Relaxed structures: amorphous Hf28Zr27Si25Ta20 oxide

A learned potential made each cell by melting and quenching, and DFT then relaxed it at 0 K.

A cell of the glass, with its volume free (Hf9O67Si8Ta6Zr9), relaxed in r2SCAN+rVV10:
99
Lattice="10.9352 0 0 0 10.9352 0 0 0 10.9352" pbc="T T T"
O 2.16 4.709 0.04
O 7.419 5.188 0.066
O 9.727 5.879 0.26
O 8.797 0.799 0.449
Zr 5.528 9.328 0.522
O 1.503 0.843 0.607
O 7.769 9.141 0.597
Hf 6.855 1.733 0.741
Zr 10.605 1.84 0.836
O 4.984 5.404 1.054
O 2.159 7.331 1.128
Si 2.547 10.625 1.07
O 10.707 3.897 1.438
O 8.396 2.927 1.471
Ta 8.759 4.807 1.59
O 4.002 0.113 1.695
Zr 3.018 5.201 1.708
O 6.535 10.819 1.93
O 7.916 6.824 1.958
Zr 8.618 10.319 2.02
O 5.272 8.117 2.051
O 3.027 3.278 2.192
O 10.303 8.372 2.152
O 1.771 9.687 2.18
O 10.396 0.411 2.39
O 5.98 2.229 2.536
O 7.133 4.642 2.782
Hf 5.96 6.396 2.827
Ta 1.157 7.99 2.764
O 1.46 5.939 2.966
O 9.635 5.554 3.177
Hf 5.103 0.57 3.302
O 0.85 2.254 3.283
Si 2.466 2.573 3.521
Hf 8.991 7.439 3.641
O 8.016 9.251 3.628
O 4.27 5.696 3.719
O 8.348 0.975 3.758
Hf 7.406 2.924 3.876
Zr 0.225 4.356 3.855
O 3.342 1.332 3.997
O 9.465 3.135 4.008
Ta 10.222 1.212 4.197
O 0.039 7.458 4.325
O 6.966 7.096 4.434
O 2.23 3.857 4.534
O 2.132 8.737 4.597
O 5.118 9.843 4.675
O 10.604 10.398 4.864
O 5.958 1.628 5.003
O 6.962 4.126 5.36
Hf 6.956 8.954 5.407
Zr 3.669 5.07 5.597
O 10.808 4.91 5.72
O 9.003 8.08 5.681
Zr 0.17 8.764 5.826
Ta 3.456 9.56 5.81
O 0.003 1.97 5.853
O 7.965 10.471 6.236
O 3.823 3.247 6.387
O 3.678 0.354 6.512
Ta 5.033 1.828 6.614
O 2.198 5.92 6.587
O 4.289 8.253 6.721
O 5.319 5.614 6.751
Si 6.576 4.521 6.884
Si 0.655 5.613 6.949
O 1.718 9.56 7.053
O 10.829 7.039 7.162
O 6.885 7.899 7.199
Hf 8.696 6.966 7.385
O 6.152 3.107 7.554
O 7.879 5.195 7.586
O 10.229 9.984 7.596
Si 8.749 10.817 7.594
O 5.887 0.594 7.774
O 9.098 1.44 7.843
Zr 10.804 2.419 7.803
O 0.416 4.53 8.177
Si 0.82 10.292 8.242
O 1.052 0.927 8.352
Hf 5.276 7.253 8.473
O 7.874 10.256 8.831
Si 6.289 10.592 8.978
O 3.386 7.382 9.143
O 8.99 7.629 9.125
O 5.337 9.309 9.119
O 5.39 5.382 9.288
O 0.959 9.448 9.59
O 0.784 6.697 9.736
O 10.655 2.831 9.951
Ta 2.037 7.962 10.207
Hf 0.333 4.812 10.349
O 6.038 0.336 10.426
O 6.146 7.512 10.395
Si 5.845 4.77 10.696
O 5.866 3.157 10.754
Zr 8.095 7.305 10.824
O 3.21 9.541 10.932

A cell of the glass, with its volume free (Hf9O67Si8Ta6Zr9), relaxed in r2SCAN+rVV10:
99
Lattice="10.7645 0 0 0 10.7645 0 0 0 10.7645" pbc="T T T"
O 7.231 5.29 0.142
O 2.545 2.452 0.296
Si 2.94 9.744 0.441
O 0.541 4.599 0.519
O 6.233 10.447 0.53
O 3.174 5.64 0.569
Hf 5.303 6.092 0.571
Zr 9.134 4.911 0.784
Ta 0.815 2.62 0.935
O 4.825 3.759 1.13
O 1.365 9.719 1.083
Si 8.432 1.667 1.15
O 0.92 7.189 1.159
O 9.603 2.821 1.351
O 8.087 7.557 1.435
O 7.118 2.49 1.595
O 3.904 10.185 1.632
O 8.922 0.411 2.014
Si 5.529 10.237 1.969
Si 0.916 8.497 2.114
Zr 1.835 5.675 2.31
O 0.864 1.278 2.369
Ta 5.426 2.659 2.538
O 5.928 6.413 2.508
O 1.497 3.686 2.628
O 8.743 4.837 2.749
Si 7.068 7.6 2.683
O 6.141 8.965 2.746
O 5.645 0.785 2.876
O 10.435 8.918 3.023
O 2.191 8.288 3.101
O 3.553 2.185 3.239
O 3.333 5.568 3.505
O 0.127 6.032 3.656
Zr 9.731 0.429 3.838
Ta 1.825 2.171 3.831
O 5.753 3.737 3.981
O 8.029 7.535 3.975
O 10.596 2.797 4.309
Ta 9.635 4.462 4.313
O 7.983 1.046 4.408
O 1.247 0.284 4.622
Hf 9.841 7.688 4.693
Zr 4.824 5.4 4.761
Hf 2.401 9.254 4.88
O 4.295 9.732 4.926
O 8.117 3.752 5.064
O 9.624 9.666 5.202
O 5.979 6.893 5.449
O 3.376 7.428 5.589
O 0.983 7.905 5.666
O 2.14 2.357 5.759
O 9.426 5.821 5.795
Hf 7.549 2.102 6.009
Ta 5.408 8.59 5.969
O 1.524 5.33 6.063
O 6.941 9.611 6.139
O 9.704 1.16 6.283
Si 2.031 6.824 6.343
O 4.038 4.6 6.354
O 5.624 2.107 6.564
Zr 0.888 0.9 6.708
O 9.301 7.938 6.941
O 2.178 10.042 6.947
Hf 8.711 9.906 7.02
Hf 2.335 3.881 7.163
Si 9.269 6.359 7.355
O 8.223 3.36 7.561
O 4.817 8.481 7.713
O 7.848 0.881 7.806
O 0.632 2.552 7.88
O 2.313 7.104 7.93
Si 5.01 1.877 8.038
O 10.602 5.897 8.119
O 3.626 2.68 8.35
O 7.927 6.156 8.279
O 10.399 10.675 8.29
O 4.947 0.3 8.472
Zr 3.058 8.963 8.528
Zr 9.468 2.137 8.646
O 7.714 9.286 8.844
Zr 7.104 4.359 9.038
O 2.12 4.713 9.029
O 6.069 2.433 9.195
O 0.96 8.479 9.387
Hf 6.735 0.173 9.47
O 5.168 5.001 9.488
Zr 0.929 6.355 9.726
O 8.945 3.742 9.84
O 2.456 10.584 9.871
Ta 0.22 10.101 10.057
Hf 3.596 3.897 10.156
Hf 8.045 7.741 10.218
O 8.312 1.242 10.322
O 0.147 1.347 10.393
O 9.702 6.508 10.392
O 6.067 7.618 10.459
O 3.441 8.382 10.501
O 9.502 9.301 10.669

A cell of the glass, with its volume free (Hf9O70Si8Ta8Zr8), relaxed in r2SCAN+rVV10:
103
Lattice="11.173 0 0 0 11.173 0 0 0 11.173" pbc="T T T"
Si 1.968 0.439 0.02
O 5.352 8.966 0.246
O 8.138 7.06 0.476
Zr 7.284 8.877 0.536
O 4.204 6.028 0.622
Zr 7.361 2.982 0.705
O 3.375 3.321 0.801
O 1.582 5.296 0.923
O 0.785 7.833 1.162
O 10.121 5.66 1.349
Si 0.481 6.304 1.546
Zr 3.802 8.04 1.541
O 1.838 0.486 1.623
O 6.211 2.046 1.945
O 7.373 10.06 2.106
O 8.201 3.803 2.426
Hf 3.537 4.619 2.351
O 5.713 4.9 2.504
O 5.631 7.774 2.515
O 3.019 6.618 2.839
O 2.655 9.219 2.83
O 4.7 0.064 3.123
O 10.728 0.512 3.159
O 0.317 6.324 3.201
Ta 1.204 10.89 3.248
O 1.995 3.996 3.332
Zr 9.6 5.145 3.43
O 8.036 6.516 3.381
O 8.003 1.201 3.483
Ta 6.559 11.074 3.483
Ta 6.213 6.326 3.574
Hf 6.624 3.076 3.692
O 4.44 3.18 3.68
O 10.648 3.419 3.793
Hf 1.626 7.733 3.952
O 0.525 9.369 4.16
O 1.927 1.089 4.37
Hf 4.045 1.39 4.478
Hf 9.671 1.694 4.457
O 5.994 1.495 4.891
Hf 1.335 3.191 4.944
O 6.692 4.746 4.946
O 4.762 6.379 4.885
O 6.506 9.925 4.932
O 8.224 2.963 5.343
O 9.742 5.832 5.273
O 1.638 7.281 5.872
O 9.715 0.405 5.986
O 10.948 2.549 6.045
O 4.036 11.146 6.029
O 3.05 2.437 6.205
O 2.01 4.622 6.184
O 4.283 8.444 6.28
Si 4.64 6.892 6.395
Ta 7.223 3.889 6.68
Hf 5.517 9.925 6.729
Si 9.419 6.348 6.75
O 9.041 7.932 6.901
O 5.291 3.986 7.068
O 6.143 6.768 7.09
O 8.303 5.269 7.365
O 3.642 6.013 7.362
Ta 1.456 6.236 7.437
Ta 10.485 1.295 7.476
Ta 3.451 3.932 7.499
O 7.409 10.271 7.494
Hf 3.043 0.589 7.639
O 10.779 6.078 7.595
O 1.052 0.752 7.685
O 7.317 2.385 7.862
Ta 8.845 9.229 8.376
O 5.204 0.04 8.462
O 10.031 2.926 8.483
O 2.835 10.019 8.483
O 9.322 0.202 8.584
O 3.7 2.261 8.607
O 1.741 4.493 8.582
Si 6.344 7.298 8.617
O 5.446 8.651 8.605
O 1.764 7.333 8.878
Zr 7.295 0.701 9
O 10.57 9.092 8.955
O 7.825 7.698 9.088
O 3.875 4.391 9.662
O 5.792 6.251 9.678
Hf 4.22 9.722 9.842
Si 9.669 3.329 9.997
O 7.868 10.009 10.146
Zr 0.843 8.453 10.291
O 8.772 4.705 10.424
O 10.553 6.84 10.355
O 1.885 1.896 10.461
O 6.216 1.47 10.559
O 8.694 2.146 10.572
Zr 4.392 2.254 10.572
Zr 1.729 3.93 10.589
Si 4.923 5.271 10.577
O 1 10.47 10.662
O 11.003 3.574 10.837
O 3.632 0.262 10.901
O 2.93 8.582 10.921
O 5.866 4.009 11.013
Si 9.335 6.133 11.096

A cell of the glass, with its volume free (Hf9O67Si8Ta6Zr9), relaxed in r2SCAN+rVV10:
99
Lattice="11.0171 0 0 0 11.0171 0 0 0 11.0171" pbc="T T T"
Hf 4.176 0.983 0.043
Ta 7.874 1.915 0.086
O 0.608 0.473 0.215
O 3.185 7.633 0.294
O 3.308 10.156 0.389
Zr 1.13 2.519 0.514
O 8.494 3.568 0.796
Zr 9.547 5.244 0.77
O 6.159 1.568 1.007
O 8.025 6.493 1.039
O 8.93 0.753 1.123
O 0.2 9.055 1.134
O 2.501 5.053 1.202
Si 6.423 6.445 1.217
O 2.989 1.95 1.415
O 0.167 4.093 1.377
O 5.903 7.985 1.594
Zr 2.237 8.802 1.669
Hf 10.667 10.971 1.936
O 5.3 10.583 2.335
O 0.534 1.7 2.44
O 6.038 5.484 2.477
O 10.272 5.989 2.725
Si 5.33 8.995 2.72
Hf 1.317 5.139 2.808
O 1.682 10.439 2.773
O 1.569 7.236 2.899
Ta 6.099 1.322 3.03
O 3.798 8.583 3.098
Zr 2.403 1.24 3.217
O 6.921 3.017 3.167
Si 6.714 4.581 3.645
O 9.888 10.303 3.634
O 8.51 7.836 3.66
O 2.107 3.22 3.801
O 4.486 1.915 3.883
Si 9.208 6.418 3.894
O 7.289 0.344 4.018
O 8.149 5.194 4.034
O 3.03 5.509 4.13
O 6.168 8.857 4.163
Zr 8.345 9.631 4.492
Hf 2.695 7.479 4.596
O 0.433 4.664 4.774
Hf 3.814 3.852 4.871
O 5.672 4.482 4.86
O 2.098 1.117 5.301
O 9.906 6.598 5.379
O 10.142 1.833 5.587
O 4.408 7.462 5.552
Si 5.305 8.772 5.607
O 4.628 10.251 5.62
Zr 0.82 2.799 5.745
O 2.222 9.167 5.662
Si 0.163 5.783 5.93
O 1.437 6.775 6.133
O 2.708 3.701 6.495
O 8.688 9.985 6.463
Ta 3.051 10.921 6.533
O 6.901 1.316 6.821
O 6.289 8.521 6.842
Zr 8.839 1.211 6.979
O 0.037 4.81 7.205
O 3.866 1.295 7.524
O 1.366 10.676 7.487
O 10.669 8.159 7.578
Zr 1.675 8.461 7.57
O 0.916 2.326 7.821
O 5.117 3.489 7.763
O 9.119 2.947 7.919
O 3.491 9.548 7.927
O 6.215 5.991 8.084
Si 6.455 7.588 8.185
Ta 9.297 9.147 8.191
O 9.847 0.042 8.426
O 8.039 7.792 8.375
Hf 5.876 1.618 8.478
Zr 3.007 3.111 8.504
Ta 10.537 3.778 8.797
O 2.691 7.354 8.87
Hf 0.659 0.546 9.203
Ta 5.645 4.625 9.29
O 3.711 4.942 9.332
O 5.642 8.182 9.427
O 7.599 0.94 9.507
O 1.092 9.355 9.635
O 5.023 10.994 9.574
O 6.947 3.296 9.689
O 1.379 4.119 9.745
O 9.688 5.084 9.778
Hf 3.904 8.973 9.794
O 2.375 1.556 9.873
O 4.573 2.639 9.975
O 10.564 2.288 10.075
O 9.61 8.923 10.099
Hf 2.322 5.95 10.453
Si 0.054 8.497 10.617
O 0.435 6.91 10.726
O 5.78 5.738 10.91

A cell of the glass, with its volume free (Hf9O67Si8Ta6Zr9), relaxed in r2SCAN+rVV10:
99
Lattice="10.9109 0 0 0 10.9109 0 0 0 10.9109" pbc="T T T"
Hf 1.95 5.693 0.05
O 0.724 7.626 0.111
O 6.474 1.996 0.153
Ta 6.622 0.23 0.596
Zr 4.609 2.98 0.639
O 2.39 9.745 0.665
O 5.426 8.681 0.993
O 0.55 4.563 1.086
O 3.009 4.28 1.164
O 7.47 4.834 1.204
Si 1.219 8.766 1.179
O 4.912 0.318 1.3
O 9.785 1.273 1.507
Zr 9.603 5.103 1.744
O 0.082 9.817 1.751
Zr 3.023 0.222 1.992
O 1.233 1.333 2.348
O 7.44 10.864 2.298
Si 10.798 0.396 2.414
O 3.539 2.199 2.42
O 5.613 3.572 2.393
O 4.842 6.326 2.372
O 1.808 7.831 2.406
Si 5.537 7.825 2.398
Hf 1.735 3.528 2.615
O 10.43 6.605 2.666
O 7.042 7.222 2.685
Ta 6.491 5.321 2.828
O 10.602 3.534 3.087
Si 0.958 6.831 3.385
O 8.257 4.955 3.542
O 4.983 8.844 3.493
O 7.859 2.242 3.645
O 1.819 5.451 3.581
Si 7.247 0.77 3.678
O 2.642 10.396 3.739
O 10.313 0.16 3.938
Zr 4.785 2.747 4.088
O 5.686 0.825 4.182
O 2.914 3.424 4.503
Hf 9.244 3.49 4.552
O 5.353 4.708 4.621
O 0.746 7.54 4.831
Hf 3.569 9.086 4.87
O 7.933 0.024 5
O 3.448 7.167 5.095
Si 9.535 0.317 5.341
O 10.287 5.063 5.355
Hf 3.288 5.301 5.362
O 9.713 1.85 5.844
O 9.097 7.754 5.774
O 6.761 6.409 5.876
O 5.492 2.561 6.106
O 8.047 3.742 6.169
Ta 10.571 6.662 6.187
O 4.833 9.896 6.193
Zr 6.062 0.629 6.488
O 10.029 10.247 6.526
O 1.629 5.327 6.63
Hf 6.281 4.581 6.701
O 2.41 9.448 6.72
Ta 7.725 7.435 7.111
O 4.304 5.149 7.165
O 7.203 9.278 7.197
O 7.662 0.923 7.66
O 9.306 6.213 7.74
O 0.489 7.785 7.682
Zr 0.655 9.819 7.736
Hf 8.798 2.669 7.763
O 10.576 3.607 7.863
Ta 1.361 4.259 8.149
Zr 3.928 9.88 8.054
O 4.944 0.582 8.162
O 2.127 2.467 8.224
O 6.592 6.016 8.264
O 7.196 3.676 8.465
O 9.916 0.992 8.674
Hf 8.44 10.167 8.716
O 2.167 10.85 8.878
O 8.347 8.102 9.005
O 4.787 8.274 9.04
Zr 4.553 5.927 9.223
O 0.631 5.599 9.344
O 10.382 9.451 9.318
O 2.864 4.661 9.429
Zr 10.187 7.287 9.448
Si 2.179 1.473 9.51
Hf 7.443 5.022 10.041
O 6.569 9.765 10.019
O 9.02 3.209 10.158
O 5.407 4.445 10.326
O 0.848 1.743 10.422
Si 5.81 8.317 10.362
O 8.447 0.232 10.536
Ta 9.854 1.615 10.528
O 3.394 1.682 10.538
O 6.362 6.822 10.484
O 3.5 6.837 10.63
O 9.199 5.972 10.715

A cell of the glass, with its volume free (Hf9O65Si8Ta6Zr8), relaxed in r2SCAN+rVV10:
96
Lattice="10.6042 0 0 0 10.6042 0 0 0 10.6042" pbc="T T T"
Si 8.569 7.586 0.332
O 9.94 6.663 0.372
O 5.866 2.151 0.566
O 3.446 3.965 0.628
O 3.969 10.526 0.608
O 2.355 1.847 0.781
Hf 1.806 10.497 0.818
O 1.596 5.512 1.009
O 6.493 10.288 1.136
Zr 8.397 10.451 1.051
O 10.578 3.267 1.277
O 4.191 6.396 1.316
O 10.538 0.476 1.367
O 8.132 4.423 1.537
Si 3.136 5.198 1.651
O 8.505 8.407 1.727
Zr 10.102 5.258 1.934
Si 5.049 10.296 1.851
Si 10.337 1.905 2.169
O 8.697 1.685 2.435
O 2.296 10.013 2.647
O 4.907 8.961 2.722
O 4.849 1.02 2.792
O 5.909 3.635 2.858
O 6.308 6.284 3.054
O 8.853 6.265 3.176
O 3.274 5.155 3.294
O 0.218 8.534 3.318
Ta 7.39 4.798 3.397
Hf 4.561 7.161 3.355
O 8.151 10.133 3.413
O 0.66 5.334 3.515
O 0.47 2.01 3.55
Si 5.455 2.263 3.589
O 2.591 7.556 3.714
Si 1.736 8.938 3.685
Zr 8.927 8.227 3.808
Si 8.275 1.04 3.946
O 8.962 3.842 4.048
O 6.912 1.86 4.253
O 4.667 2.653 4.927
Ta 1.85 5.371 4.939
O 7.392 7.783 5.008
O 1.889 3.441 5.142
O 9.153 1.226 5.246
O 1.731 9.606 5.2
Zr 10.397 2.919 5.291
O 6.853 4.948 5.436
O 4.861 7.073 5.459
O 9.831 8.365 5.917
O 0.199 4.938 6.114
O 1.809 6.992 6.082
O 6.032 0.712 6.175
Ta 6.679 6.716 6.327
Zr 6.688 2.809 6.423
O 3.276 5.056 6.385
Hf 3.443 2.962 6.469
Ta 0.968 8.729 6.662
O 8.773 3.35 6.828
O 2.665 1.202 6.976
O 0.348 2.034 7.189
Hf 3.659 6.866 7.198
O 5.148 3.387 7.392
O 6.992 8.623 7.382
O 8.279 6.455 7.458
O 4.605 9.218 7.492
Ta 6.341 10.502 7.721
Zr 9.74 5.087 7.837
O 5.52 6.431 7.913
Hf 8.959 8.619 7.892
O 0.155 9.875 7.874
O 8.349 10.562 7.882
O 2.395 8.326 8.098
Si 1.634 1.512 8.249
O 7.061 1.909 8.211
O 10.602 7.242 8.253
Hf 9.197 1.825 8.398
O 2.668 2.848 8.796
O 4.96 0.525 8.994
Ta 3.746 9.498 9.15
O 0.713 4.934 9.17
O 3.221 6.193 9.159
O 2.281 0.287 9.289
O 8.884 3.781 9.262
O 0.452 1.911 9.498
Hf 1.394 6.908 9.723
O 5.967 4.437 9.922
Zr 5.319 6.29 10.033
O 4.855 8.336 10.035
O 8.818 8.911 9.975
O 8.461 1.394 10.347
Zr 4.179 2.022 10.337
Hf 1.478 3.513 10.407
O 7.244 6.819 10.507
Hf 7.408 3.3 10.596
O 1.957 8.632 10.603
